Relaxed surfaces of Hf2TlB3 (P-6m2)

Miller indices refer to the conventional cell with roughly a = 3.2 Å, c = 18.4 Å. A slab's termination, or an adsorbate's site, needn't be the most stable one. Unless it was free, the lattice is the bulk crystal's, which may come from another functional.

A (0001) slab (6 B, 4 Hf and 2 Tl atoms), relaxed in r2SCAN:
12
Lattice="3.1821 0 0 -1.591 2.7557 0 0 0 30.3073" pbc="T T F"
Tl 0 1.837 7.423
Hf 0 0 10.032
B 1.591 0.919 11.688
B 0 1.837 11.691
Hf 0 0 13.417
B 1.591 0.919 15.154
B 0 1.837 15.154
Hf 0 0 16.89
B 1.591 0.919 18.619
B 0 1.837 18.617
Hf 0 0 20.275
Tl 0 1.837 22.884

A (11-20) slab (42 B, 28 Hf and 14 Tl atoms), relaxed in r2SCAN:
84
Lattice="5.5115 0 0 0 18.2093 0 0 0 24.5462" pbc="T T F"
Tl 4.441 1.521 7.009
Tl 4.441 16.688 7.009
Hf 2.808 4.266 7.41
Hf 2.808 13.943 7.41
Hf 2.783 7.436 7.531
Hf 2.783 10.773 7.531
B 0.922 5.678 7.575
B 4.639 5.696 7.586
B 0.893 9.105 7.635
B 4.662 9.105 7.635
B 0.922 12.532 7.575
B 4.639 12.513 7.586
Tl 1.718 1.487 8.669
Tl 1.718 16.722 8.669
Hf 0.01 4.007 9.033
Hf 0.01 14.202 9.033
B 1.862 5.685 9.113
B 3.69 5.683 9.121
Hf 0.021 7.374 9.107
B 1.864 9.105 9.134
B 3.688 9.105 9.137
Hf 0.021 10.836 9.107
B 1.862 12.524 9.113
B 3.69 12.526 9.121
Tl 4.531 1.444 10.511
Tl 4.531 16.765 10.511
Hf 2.769 3.968 10.655
B 0.935 5.616 10.692
B 4.606 5.622 10.694
Hf 2.772 7.364 10.717
B 0.942 9.105 10.712
B 4.606 9.105 10.712
Hf 2.772 10.845 10.717
B 0.935 12.594 10.692
B 4.606 12.587 10.694
Hf 2.769 14.241 10.655
Tl 1.796 1.438 12.273
Hf 0.015 3.934 12.273
B 1.848 5.614 12.273
B 3.691 5.608 12.273
Hf 0.016 7.348 12.273
B 1.848 9.105 12.273
B 3.699 9.105 12.273
Hf 0.016 10.862 12.273
B 1.848 12.596 12.273
B 3.691 12.601 12.273
Hf 0.015 14.276 12.273
Tl 1.796 16.771 12.273
Hf 2.772 7.364 13.829
B 0.942 9.105 13.834
B 4.606 9.105 13.834
Hf 2.772 10.845 13.829
Hf 2.769 3.968 13.891
B 0.935 5.616 13.855
B 4.606 5.622 13.852
B 0.935 12.594 13.855
B 4.606 12.587 13.852
Hf 2.769 14.241 13.891
Tl 4.531 1.444 14.036
Tl 4.531 16.765 14.036
B 1.862 5.685 15.434
B 3.69 5.683 15.425
Hf 0.021 7.374 15.44
B 1.864 9.105 15.412
B 3.688 9.105 15.409
Hf 0.021 10.836 15.44
B 1.862 12.524 15.434
B 3.69 12.526 15.425
Hf 0.01 4.007 15.513
Hf 0.01 14.202 15.513
Tl 1.718 1.487 15.877
Tl 1.718 16.722 15.877
B 0.893 9.105 16.911
B 4.662 9.105 16.911
B 0.922 5.678 16.971
B 4.639 5.696 16.96
Hf 2.783 7.436 17.016
Hf 2.783 10.773 17.016
B 0.922 12.532 16.971
B 4.639 12.513 16.96
Hf 2.808 4.266 17.136
Hf 2.808 13.943 17.136
Tl 4.441 1.521 17.537
Tl 4.441 16.688 17.537

A (10-13) slab (30 B, 20 Hf and 10 Tl atoms), relaxed in r2SCAN with the first 24 atoms held:
60
Lattice="3.1821 0 0 1.591 19.9981 0 0 0 28.3249" pbc="T T F"
Tl 3.182 13.74 11.89
B 3.182 5.252 12.071
Hf 1.591 3.29 12.189
B 3.182 1.342 12.314
Hf 3.182 10.681 12.518
B 1.591 8.783 12.666
B 1.591 0.955 13.147
Tl 3.182 16.383 13.089
Hf 1.591 19.062 13.297
B 3.182 8.41 13.505
Hf 1.591 6.455 13.626
B 3.182 4.493 13.744
Tl 1.591 12.601 14.399
B 1.591 4.113 14.581
Hf 3.182 2.151 14.699
B 1.591 0.203 14.823
Hf 1.591 9.542 15.028
B 3.182 7.644 15.175
Tl 1.591 15.244 15.599
B 1.591 19.814 15.656
Hf 3.182 17.923 15.806
B 1.591 7.271 16.014
Hf 3.182 5.316 16.136
B 1.591 3.354 16.253
Hf 3.182 12.646 7.445
B 1.591 11.011 7.785
B 3.182 10.558 8.474
Hf 1.591 8.626 8.665
Tl 1.591 14.971 8.762
B 3.182 6.82 8.865
B 1.591 6.352 9.525
Hf 3.182 4.404 9.725
B 1.591 2.567 9.911
Hf 1.591 11.825 10.022
Tl 1.591 17.667 10.031
B 3.182 9.879 10.162
B 3.182 2.09 10.564
Hf 1.591 0.25 10.807
B 1.591 9.511 10.988
B 1.591 5.612 11.238
Hf 3.182 7.574 11.173
Tl 3.182 11.406 17.003
B 3.182 2.982 17.086
Hf 1.591 1.02 17.154
B 1.591 19.085 17.346
Hf 3.182 8.338 17.599
B 1.591 6.486 17.755
B 3.182 18.693 18.169
Tl 3.182 14.083 18.347
Hf 1.591 16.778 18.3
B 3.182 6.005 18.416
Hf 1.591 4.182 18.603
B 3.182 2.23 18.805
B 1.591 1.759 19.463
Hf 1.591 19.949 19.674
Tl 1.591 10.3 19.776
B 3.182 17.994 19.861
B 1.591 17.513 20.544
Hf 3.182 15.876 20.93
Tl 1.591 13.08 21.1

A (11-21) slab (42 B, 28 Hf and 14 Tl atoms), relaxed in r2SCAN with the first 32 atoms held:
84
Lattice="5.5115 0 0 2.7557 18.2787 0 0 0 25.8751" pbc="T T F"
Hf 5.511 7.062 10.965
B 1.837 8.793 11.116
B 3.674 8.793 11.116
Hf 5.511 10.525 11.268
B 3.674 12.248 11.418
B 7.349 12.241 11.418
Hf 5.511 13.902 11.563
Tl 7.349 16.418 11.783
Tl 4.593 1.03 12.035
Hf 2.756 3.546 12.255
B 0.919 5.2 12.399
B 4.593 5.207 12.4
Hf 2.756 6.923 12.55
B 4.593 8.655 12.701
B 6.43 8.655 12.701
Hf 2.756 10.386 12.853
B 4.593 12.102 13.003
B 6.43 12.11 13.003
Hf 2.756 13.763 13.148
Tl 4.593 16.279 13.368
Tl 1.837 0.892 13.62
Hf 5.511 3.408 13.84
B 1.837 5.069 13.985
B 3.674 5.061 13.984
Hf 5.511 6.785 14.135
B 1.837 8.516 14.286
B 3.674 8.516 14.286
Hf 5.511 10.248 14.438
B 1.837 11.964 14.588
B 3.674 11.971 14.588
Hf 5.511 13.625 14.733
Tl 7.349 16.141 14.953
Hf 5.487 4.26 7.468
B 1.863 5.625 7.719
B 3.658 5.642 7.725
Hf 5.515 7.401 7.82
B 1.887 9.061 8.055
B 3.631 9.064 8.055
Hf 5.52 10.739 8.105
Tl 7.259 16.685 8.23
Tl 4.549 1.402 8.322
B 3.664 12.499 8.314
B 7.379 12.482 8.32
Hf 5.545 13.911 8.289
Hf 2.763 3.873 9.072
B 0.916 5.532 9.255
B 4.598 5.538 9.26
Hf 2.755 7.209 9.374
B 4.6 8.933 9.551
B 6.426 8.932 9.553
Hf 2.76 10.66 9.673
B 4.601 12.336 9.844
B 6.429 12.338 9.852
Hf 2.746 14.014 9.933
Tl 4.537 16.487 9.882
Tl 1.778 1.147 10.051
Hf 5.523 3.689 10.648
B 1.835 5.347 10.825
B 3.678 5.342 10.826
Tl 4.661 0.814 15.386
Hf 2.758 3.293 15.473
B 0.913 4.952 15.561
B 4.601 4.963 15.563
Hf 2.756 6.643 15.732
B 4.601 8.375 15.855
B 6.424 8.375 15.853
Hf 2.758 10.098 16.03
B 6.425 11.787 16.148
B 4.598 11.782 16.153
Hf 2.746 13.447 16.359
Tl 4.47 15.968 16.975
Tl 1.99 0.712 17.118
B 1.862 4.815 17.083
B 3.659 4.811 17.09
Hf 5.514 3.362 17.166
Hf 5.515 6.556 17.302
B 1.888 8.242 17.346
B 3.629 8.246 17.346
Hf 5.519 9.911 17.59
B 1.861 11.657 17.677
B 3.655 11.67 17.687
Hf 5.533 13.067 17.955
Tl 7.195 15.728 18.525
Tl 4.835 0.465 18.745

A (11-22) slab (42 B, 28 Hf and 14 Tl atoms), relaxed in r2SCAN with the first 30 atoms held:
84
Lattice="5.5115 0 0 0 18.4852 0 0 0 26.1691" pbc="T T F"
Hf 0 6.709 11.218
Tl 4.593 16.234 11.267
B 1.837 8.421 11.517
B 3.674 8.421 11.517
Tl 4.593 0.608 11.767
Hf 0 10.133 11.816
B 1.837 11.83 12.113
B 3.674 11.837 12.114
Hf 2.756 3.096 12.202
Hf 0 13.472 12.4
B 0.919 4.731 12.488
B 4.593 4.738 12.489
Hf 2.756 6.435 12.785
Tl 1.837 15.96 12.835
B 0.919 8.147 13.085
B 4.593 8.147 13.085
Tl 1.837 0.334 13.334
Hf 2.756 9.859 13.384
B 0.919 11.563 13.682
B 4.593 11.556 13.68
Hf 0 2.822 13.769
Hf 2.756 13.198 13.967
B 1.837 4.464 14.056
B 3.674 4.457 14.055
Hf 0 6.161 14.353
Tl 4.593 15.686 14.402
B 1.837 7.873 14.652
B 3.674 7.873 14.652
Tl 4.593 0.06 14.902
Hf 0 9.585 14.951
Hf 5.486 4.232 7.487
B 1.859 5.568 7.865
B 3.653 5.58 7.867
Tl 4.812 16.874 7.851
Tl 4.51 1.364 8.068
Hf 0 7.324 8.113
B 1.886 8.959 8.493
B 3.628 8.955 8.491
Hf 0.002 10.639 8.683
B 3.661 12.351 9.045
Hf 2.75 3.704 9.059
B 1.857 12.349 9.05
Hf 0.001 13.811 9.113
B 0.912 5.337 9.383
B 4.594 5.342 9.387
Tl 1.975 16.341 9.405
Hf 2.752 6.998 9.645
Tl 1.734 0.856 9.66
B 0.911 8.702 9.97
B 4.599 8.701 9.969
Hf 2.755 10.411 10.237
Hf 0.012 3.381 10.611
B 0.914 12.081 10.555
B 4.601 12.072 10.554
Hf 2.761 13.731 10.785
B 1.832 5.014 10.933
B 3.677 5.01 10.931
B 1.832 11.28 15.236
B 3.677 11.285 15.238
Hf 2.761 2.563 15.384
B 0.914 4.213 15.614
B 4.601 4.222 15.616
Hf 0.012 12.913 15.558
Hf 2.755 5.883 15.932
B 0.911 7.593 16.2
B 4.599 7.593 16.2
Hf 2.752 9.296 16.524
Tl 1.734 15.439 16.509
B 0.912 10.957 16.786
B 4.594 10.952 16.782
Tl 1.975 18.439 16.764
Hf 0.001 2.483 17.056
B 1.857 3.946 17.119
B 3.661 3.943 17.124
Hf 2.75 12.59 17.11
Hf 0.002 5.655 17.487
B 1.886 7.335 17.676
B 3.628 7.339 17.678
Hf 0 8.97 18.056
Tl 4.51 14.93 18.101
B 1.859 10.726 18.304
B 3.653 10.714 18.302
Tl 4.812 17.905 18.318
Hf 5.486 12.062 18.682

A (11-23) slab (42 B, 28 Hf and 14 Tl atoms), relaxed in r2SCAN with the first 32 atoms held:
84
Lattice="5.5115 0 0 2.7557 18.8245 0 0 0 26.8346" pbc="T T F"
Hf 5.511 6.319 11.438
Tl 4.593 0.193 11.477
Hf 2.756 13.364 11.639
B 1.837 8 11.878
B 3.674 8 11.878
Hf 2.756 2.637 12.117
Hf 5.511 9.682 12.319
Tl 4.593 15.807 12.28
B 0.919 4.242 12.538
B 4.593 4.249 12.54
B 1.837 11.348 12.756
B 3.674 11.355 12.758
Hf 2.756 5.915 12.977
Tl 4.593 18.614 13.016
Hf 5.511 12.961 13.179
B 4.593 7.597 13.417
B 6.43 7.597 13.417
Hf 5.511 2.233 13.656
Tl 7.349 15.404 13.819
Hf 2.756 9.278 13.858
B 1.837 3.846 14.079
B 3.674 3.839 14.077
B 4.593 10.944 14.295
B 6.43 10.952 14.297
Hf 5.511 5.512 14.516
Tl 7.349 18.211 14.555
Hf 2.756 12.557 14.718
B 1.837 7.193 14.956
B 3.674 7.193 14.956
Hf 2.756 1.83 15.195
Hf 5.511 8.875 15.397
Tl 4.593 15 15.358
Hf 5.49 4.178 7.504
Tl 4.692 1.252 7.958
B 1.859 5.466 8.011
B 3.651 5.48 8.002
Hf 5.508 7.209 8.396
Tl 4.654 16.491 8.797
B 1.882 8.798 8.91
B 3.628 8.797 8.909
Hf 2.746 3.515 9.043
Hf 5.512 10.463 9.247
Tl 1.855 0.614 9.479
B 0.91 5.115 9.496
B 4.592 5.127 9.498
B 1.864 12.141 9.768
B 3.653 12.141 9.76
Hf 2.752 6.752 9.894
Hf 5.514 13.587 9.952
B 4.598 8.416 10.36
B 6.422 8.414 10.361
Tl 7.39 16.186 10.487
Hf 5.519 3.072 10.552
Hf 2.754 10.097 10.773
B 1.833 4.661 11.014
B 3.676 4.656 11.01
B 4.599 11.726 11.227
B 6.426 11.731 11.231
B 0.914 3.463 15.604
B 4.599 3.467 15.608
B 1.833 10.533 15.82
B 3.676 10.537 15.825
Hf 2.754 5.097 16.061
Hf 5.519 12.122 16.282
Tl 4.634 17.832 16.348
B 4.598 6.777 16.475
B 6.422 6.78 16.474
Hf 5.514 1.606 16.883
Hf 2.752 8.442 16.941
B 1.864 3.053 17.067
B 3.653 3.052 17.075
B 4.592 10.067 17.337
B 6.422 10.079 17.338
Tl 7.367 14.579 17.356
Hf 5.512 4.73 17.588
Hf 2.746 11.679 17.791
B 1.882 6.396 17.925
B 3.628 6.397 17.926
Tl 7.41 17.527 18.038
Hf 5.508 7.985 18.438
B 1.859 9.728 18.824
B 3.651 9.714 18.832
Tl 4.692 13.941 18.876
Hf 5.49 11.016 19.33

A (11-22) slab (42 B, 28 Hf and 14 Tl atoms), relaxed in r2SCAN with the first 34 atoms held:
84
Lattice="5.5115 0 0 0 18.4852 0 0 0 27.0387" pbc="T T F"
B 1.837 5.012 11.356
B 3.674 5.005 11.355
Hf 0 6.709 11.653
Tl 4.593 16.234 11.702
B 1.837 8.421 11.952
B 3.674 8.421 11.952
Tl 4.593 0.608 12.202
Hf 0 10.133 12.251
B 1.837 11.83 12.548
B 3.674 11.837 12.549
Hf 2.756 3.096 12.637
Hf 0 13.472 12.835
B 0.919 4.731 12.922
B 4.593 4.738 12.924
Hf 2.756 6.435 13.22
Tl 1.837 15.96 13.27
B 0.919 8.147 13.519
B 4.593 8.147 13.519
Tl 1.837 0.334 13.769
Hf 2.756 9.859 13.819
B 0.919 11.563 14.116
B 4.593 11.556 14.115
Hf 0 2.822 14.204
Hf 2.756 13.198 14.402
B 1.837 4.464 14.491
B 3.674 4.457 14.49
Hf 0 6.161 14.787
Tl 4.593 15.686 14.837
B 1.837 7.873 15.087
B 3.674 7.873 15.087
Tl 4.593 0.06 15.336
Hf 0 9.585 15.386
B 1.837 11.282 15.682
B 3.674 11.29 15.684
Tl 2.78 4.592 6.133
Hf 5.487 4.149 7.917
B 1.851 5.564 8.327
B 3.657 5.581 8.329
Tl 4.593 1.296 8.625
Hf 0.003 7.352 8.553
B 1.878 8.945 8.925
B 3.637 8.943 8.923
Hf 0.007 10.631 9.122
Hf 2.757 3.682 9.524
B 1.861 12.338 9.487
B 3.667 12.354 9.482
Hf 0.027 13.777 9.591
B 0.907 5.335 9.802
B 4.6 5.344 9.806
Tl 1.804 16.427 9.781
Hf 2.752 7.006 10.088
Tl 1.784 0.871 10.182
B 0.913 8.699 10.411
B 4.6 8.7 10.409
Hf 2.759 10.404 10.671
Hf 0.01 3.381 11.04
B 0.918 12.061 10.997
B 4.603 12.061 10.992
Hf 2.758 13.732 11.218
Hf 2.758 2.562 15.82
B 0.918 4.234 16.042
B 4.603 4.233 16.046
Hf 0.01 12.914 15.999
Hf 2.759 5.89 16.368
B 0.913 7.595 16.628
B 4.6 7.595 16.63
Tl 1.784 15.423 16.857
Hf 2.752 9.289 16.95
B 0.907 10.959 17.237
B 4.6 10.95 17.233
Tl 1.804 18.352 17.258
Hf 0.027 2.518 17.448
Hf 2.757 12.612 17.515
B 3.667 3.941 17.557
B 1.861 3.956 17.551
Hf 0.007 5.663 17.917
B 1.878 7.349 18.113
B 3.637 7.351 18.116
Tl 4.593 14.998 18.413
Hf 0.003 8.942 18.485
B 1.851 10.73 18.712
B 3.657 10.714 18.709
Hf 5.487 12.145 19.122
Tl 2.78 11.702 20.906

A (11-24) slab (42 B, 28 Hf and 14 Tl atoms), relaxed in r2SCAN with the first 36 atoms held:
84
Lattice="5.5115 0 0 0 19.2894 0 0 0 27.3953" pbc="T T F"
Hf 0 5.904 11.622
Tl 1.837 15.82 11.717
B 0.919 11.344 11.838
B 4.593 11.337 11.836
Hf 2.756 2.179 12.006
B 1.837 7.545 12.196
B 3.674 7.545 12.196
Hf 2.756 12.911 12.386
B 0.919 3.746 12.553
B 4.593 3.753 12.556
Tl 1.837 18.559 12.674
Hf 0 9.186 12.769
Hf 2.756 5.379 13.124
Tl 4.593 15.295 13.219
B 1.837 10.812 13.337
B 3.674 10.819 13.34
Hf 0 1.654 13.508
B 0.919 7.02 13.698
B 4.593 7.02 13.698
Hf 0 12.386 13.888
B 1.837 3.228 14.058
B 3.674 3.221 14.055
Tl 4.593 18.035 14.176
Hf 2.756 8.661 14.271
Hf 0 4.854 14.626
Tl 1.837 14.77 14.721
B 0.919 10.294 14.842
B 4.593 10.287 14.839
Hf 2.756 1.129 15.01
B 1.837 6.495 15.2
B 3.674 6.495 15.2
Hf 2.756 11.861 15.39
B 0.919 2.696 15.557
B 4.593 2.703 15.56
Tl 1.837 17.51 15.678
Hf 0 8.136 15.773
Hf 5.51 4.107 7.519
Tl 4.803 1.203 7.639
B 1.87 5.348 8.139
B 3.651 5.35 8.141
Hf 0.003 7.051 8.661
Hf 2.754 3.295 9.001
Tl 1.874 0.357 9.143
B 1.882 8.588 9.299
B 3.631 8.587 9.3
B 0.92 4.87 9.588
B 4.598 4.876 9.589
Hf 0.002 10.213 9.766
Tl 4.695 16.303 9.912
Hf 2.757 6.467 10.121
B 1.864 11.855 10.415
B 3.651 11.858 10.409
Hf 0.007 2.762 10.482
B 0.912 8.082 10.716
B 4.598 8.085 10.715
Hf 0.004 13.28 10.711
Tl 4.585 19.157 10.826
B 1.839 4.292 11.063
B 3.679 4.283 11.061
Hf 2.754 9.733 11.26
Hf 2.754 4.308 16.135
B 1.839 9.748 16.332
B 3.679 9.758 16.335
Tl 4.585 14.172 16.569
Hf 0.004 0.76 16.685
B 0.912 5.958 16.679
B 4.598 5.955 16.68
Hf 0.007 11.278 16.913
B 1.864 2.185 16.98
B 3.651 2.182 16.987
Hf 2.757 7.573 17.274
Tl 4.695 17.026 17.484
Hf 0.002 3.827 17.629
B 0.92 9.17 17.807
B 4.598 9.164 17.806
B 1.882 5.452 18.096
B 3.631 5.453 18.095
Tl 1.874 13.683 18.253
Hf 2.754 10.745 18.394
Hf 0.003 6.989 18.734
B 1.87 8.693 19.257
B 3.651 8.69 19.254
Tl 4.803 12.838 19.756
Hf 5.51 9.933 19.877

A (20-25) slab (48 B, 32 Hf and 16 Tl atoms), relaxed in r2SCAN with the first 40 atoms held:
96
Lattice="3.1821 0 0 1.591 38.938 0 0 0 27.855" pbc="T T F"
B 1.591 29.115 12.228
B 3.182 5.915 12.289
Hf 3.182 11.361 12.386
B 3.182 21.653 12.351
Hf 1.591 3.964 12.534
Hf 3.182 27.172 12.475
Tl 3.182 17.088 12.588
Hf 1.591 19.775 12.623
B 1.591 9.477 12.655
B 1.591 25.222 12.719
B 3.182 2.028 12.783
Tl 3.182 33.355 12.85
B 3.182 9.159 13.517
B 1.591 1.696 13.64
B 3.182 24.897 13.578
Hf 3.182 30.343 13.674
Hf 1.591 7.216 13.764
Hf 1.591 22.946 13.822
B 1.591 28.458 13.944
Tl 3.182 36.069 13.877
Hf 1.591 38.757 13.911
B 3.182 5.265 14.008
Tl 1.591 13.399 14.139
B 3.182 21.01 14.072
B 3.182 28.14 14.805
B 1.591 4.94 14.867
B 1.591 20.678 14.928
Hf 1.591 10.386 14.963
Hf 3.182 2.989 15.111
Hf 1.591 26.197 15.052
B 3.182 8.502 15.232
Tl 1.591 16.113 15.166
Hf 3.182 18.8 15.2
B 3.182 24.246 15.296
B 1.591 1.053 15.361
Tl 1.591 32.38 15.427
B 1.591 8.184 16.094
B 3.182 0.721 16.217
B 1.591 23.921 16.156
Hf 1.591 29.368 16.252
B 1.591 11.192 7.853
B 3.182 11.023 8.322
Hf 3.182 31.984 8.448
Hf 1.591 9 8.665
B 1.591 30.389 8.92
B 3.182 7.218 9.004
B 3.182 29.987 9.641
Tl 1.591 34.386 9.604
B 1.591 6.823 9.687
Hf 1.591 12.282 9.847
Hf 1.591 28.063 9.947
Hf 3.182 4.899 10.003
B 3.182 10.389 10.088
B 3.182 26.257 10.244
B 1.591 3.079 10.314
Tl 1.591 37.177 10.624
B 1.591 10.08 10.94
B 1.591 25.829 10.938
B 3.182 2.654 10.995
Tl 3.182 14.598 11.081
Hf 1.591 31.341 11.107
Hf 3.182 8.166 11.249
Hf 3.182 23.883 11.298
Hf 1.591 0.821 11.365
B 1.591 6.208 11.435
B 3.182 29.416 11.362
B 1.591 22.056 11.615
Hf 3.182 6.219 16.279
Hf 3.182 21.967 16.355
Hf 3.182 37.765 16.467
B 1.591 4.315 16.644
B 3.182 27.495 16.592
B 1.591 20.055 16.667
Tl 1.591 35.056 16.695
Tl 3.182 12.353 16.946
B 3.182 3.898 17.341
B 1.591 27.054 17.28
Hf 3.182 9.428 17.491
B 3.182 19.714 17.516
Hf 1.591 2.073 17.644
Hf 3.182 25.239 17.584
Hf 1.591 17.816 17.733
B 1.591 23.292 17.925
B 3.182 0.135 17.969
Tl 3.182 15.098 17.97
Tl 3.182 31.416 18.332
B 3.182 22.861 18.609
B 3.182 38.625 18.67
Hf 1.591 21.059 18.929
Hf 1.591 37 19.139
B 3.182 19.107 19.264
Tl 3.182 34.237 19.523
Tl 1.591 11.191 19.676
B 1.591 18.645 19.954
Hf 3.182 16.992 20.383
Tl 1.591 14.132 20.767

A (10-11) slab (48 B, 32 Hf and 16 Tl atoms), relaxed in r2SCAN with the first 36 atoms held:
96
Lattice="6.3641 0 0 1.591 18.4166 0 0 0 25.8989" pbc="T T F"
B 1.591 4.886 11.132
B 4.773 4.886 11.132
B 3.182 11.874 11.26
B 6.364 11.874 11.26
B 1.591 8.315 11.651
B 4.773 8.315 11.651
Hf 3.182 3.107 11.792
Hf 6.364 3.107 11.792
Tl 3.182 16.02 11.888
Tl 6.364 16.02 11.888
B 1.591 11.744 12.17
B 4.773 11.744 12.17
Tl 1.591 0.473 12.322
Tl 4.773 0.473 12.322
Hf 3.182 6.459 12.299
Hf 6.364 6.459 12.299
Hf 3.182 9.896 12.819
Hf 6.364 9.896 12.819
B 1.591 4.618 12.949
B 4.773 4.618 12.949
Hf 3.182 13.248 13.326
Hf 6.364 13.248 13.326
B 1.591 8.04 13.467
B 4.773 8.04 13.467
B 3.182 4.474 13.857
B 6.364 4.474 13.857
B 1.591 11.462 13.985
B 4.773 11.462 13.985
B 3.182 7.903 14.375
B 6.364 7.903 14.375
Hf 1.591 2.695 14.516
Hf 4.773 2.695 14.516
Tl 1.591 15.607 14.612
Tl 4.773 15.607 14.612
B 3.182 11.332 14.894
B 6.364 11.332 14.894
B 1.591 5.267 7.909
Hf 3.18 13.827 7.882
Hf 6.366 13.821 7.88
B 1.591 8.838 8.395
B 4.773 8.809 8.398
B 3.09 5.166 8.484
B 6.456 5.166 8.484
Tl 1.592 16.366 8.531
Tl 4.773 16.367 8.534
B 1.592 12.367 8.668
B 4.772 12.374 8.671
B 3.182 8.738 8.887
B 6.364 8.738 8.888
Tl 3.205 0.847 8.957
Tl 6.341 0.846 8.957
Hf 4.773 3.575 9.073
Hf 1.591 3.41 9.201
Hf 4.773 6.744 9.503
B 3.182 12.157 9.48
B 6.365 12.158 9.482
Hf 1.591 6.809 9.585
Hf 4.773 10.35 10.128
Hf 1.592 10.355 10.136
B 3.173 4.993 10.259
B 6.373 4.993 10.259
Hf 1.591 13.717 10.633
Hf 4.774 13.714 10.636
B 3.188 8.439 10.739
B 6.358 8.439 10.74
Hf 1.591 6.057 15.003
Hf 4.773 6.057 14.996
Tl 3.176 0.082 15.254
Tl 6.367 0.082 15.252
Hf 1.591 9.459 15.48
Hf 4.774 9.461 15.475
B 3.173 4.23 15.651
B 6.373 4.23 15.651
Hf 1.588 12.79 16.099
Hf 4.774 12.792 16.104
B 3.18 7.643 16.172
B 6.366 7.642 16.171
B 4.773 4.104 16.497
B 1.591 4.104 16.558
B 3.181 11.038 16.75
B 6.365 11.036 16.75
B 1.591 7.501 17.058
B 4.773 7.492 17.066
Hf 3.226 2.443 17.353
Hf 6.32 2.443 17.354
B 1.591 10.766 17.511
B 4.773 10.758 17.505
Tl 6.363 15.154 17.619
Tl 3.181 15.26 17.643
Hf 3.226 5.635 17.655
Hf 6.321 5.634 17.655
Hf 3.185 9.103 18.114
Hf 6.361 9.102 18.115
Tl 6.365 18.135 18.207
Tl 3.183 18.252 18.217
B 4.773 3.925 18.262

A (10-12) slab (24 B, 16 Hf and 8 Tl atoms), relaxed in r2SCAN with the first 21 atoms held:
48
Lattice="3.1821 0 0 0 19.0251 0 0 0 27.6057" pbc="T T F"
B 0 3.266 11.647
B 1.591 6.851 11.773
Hf 1.591 1.411 12.045
Tl 0 17.753 12.193
Hf 0 12.026 12.379
B 0 6.585 12.652
B 1.591 10.164 12.775
Hf 1.591 4.656 13.027
B 0 2.741 13.408
B 0 9.905 13.656
Hf 1.591 7.983 14.035
Tl 1.591 14.177 13.99
B 1.591 2.468 14.285
B 0 6.053 14.41
Hf 0 0.613 14.683
Tl 1.591 16.955 14.831
Hf 1.591 11.227 15.017
B 1.591 5.787 15.289
B 0 9.365 15.413
Hf 0 3.857 15.665
B 1.591 1.943 16.045
B 1.591 11.552 7.867
B 0 11.414 8.347
Hf 1.591 9.418 8.823
B 0 7.663 9.281
Hf 1.591 12.774 9.783
B 1.591 7.317 9.989
B 0 10.902 10.15
Hf 0 5.412 10.447
B 1.591 3.611 10.891
Tl 0 15.168 10.857
B 1.591 10.651 11.022
Hf 0 8.764 11.458
B 1.591 9.088 16.276
Hf 0 7.155 16.613
B 0 1.673 16.931
Tl 0 13.314 16.861
B 1.591 5.279 17.107
Hf 1.591 18.82 17.275
Hf 0 10.429 17.602
Tl 0 16.12 17.695
B 0 4.908 17.831
Hf 1.591 3.104 18.258
B 0 1.184 18.718
B 1.591 0.768 19.436
Tl 1.591 12.336 19.662
Hf 0 18.169 19.971
Tl 1.591 15.343 20.554

A (10-12) slab (36 B, 24 Hf and 12 Tl atoms), relaxed in r2SCAN with the first 21 atoms held:
72
Lattice="3.1821 0 0 0 19.0251 0 0 0 32.8808" pbc="T T F"
B 1.591 2.468 14.285
B 0 6.053 14.41
Hf 0 0.613 14.683
Tl 1.591 16.955 14.831
Hf 1.591 11.227 15.017
B 1.591 5.787 15.289
B 0 9.365 15.413
Hf 0 3.857 15.665
B 1.591 1.943 16.045
B 1.591 9.106 16.294
Tl 0 13.379 16.627
Hf 0 7.185 16.672
B 0 1.669 16.922
B 1.591 5.255 17.048
Hf 1.591 18.84 17.321
Tl 0 16.156 17.468
Hf 0 10.429 17.654
B 0 4.989 17.927
B 1.591 8.567 18.05
Hf 1.591 3.059 18.303
B 0 1.144 18.683
B 1.591 11.463 7.846
B 0 11.339 8.328
Hf 1.591 9.353 8.834
B 0 7.61 9.306
Hf 1.591 12.708 9.747
B 1.591 7.271 10.022
B 0 10.844 10.141
Hf 0 5.398 10.476
Tl 0 15.159 10.649
B 1.591 3.626 10.909
B 1.591 10.6 11.022
Hf 0 8.723 11.474
B 0 3.24 11.606
Tl 0 17.91 11.58
B 1.591 6.792 11.811
Hf 1.591 1.462 12.081
Hf 0 11.989 12.344
B 0 6.538 12.677
B 1.591 10.142 12.795
Hf 1.591 4.649 13.099
B 0 2.741 13.433
B 0 9.891 13.673
Tl 1.591 14.281 13.678
Hf 1.591 7.968 14.06
B 0 8.318 18.93
Hf 1.591 6.388 19.307
Tl 1.591 12.516 19.359
B 1.591 0.858 19.544
B 0 4.468 19.681
Hf 0 18.031 19.933
Tl 1.591 15.273 20.235
Hf 1.591 9.59 20.357
B 1.591 4.186 20.544
B 0 7.742 20.699
Hf 0 2.258 20.882
B 1.591 0.363 21.314
B 1.591 7.459 21.566
Hf 0 5.542 21.892
B 0 0.084 22.185
Tl 0 11.728 22.172
B 1.591 3.672 22.348
Hf 1.591 17.237 22.563
Hf 0 8.812 22.893
B 0 3.306 23.067
Tl 0 14.551 23.065
Hf 1.591 1.518 23.509
B 0 18.641 23.978
B 1.591 18.238 24.704
Tl 1.591 10.747 24.975
Hf 0 16.638 25.283
Tl 1.591 13.799 25.911
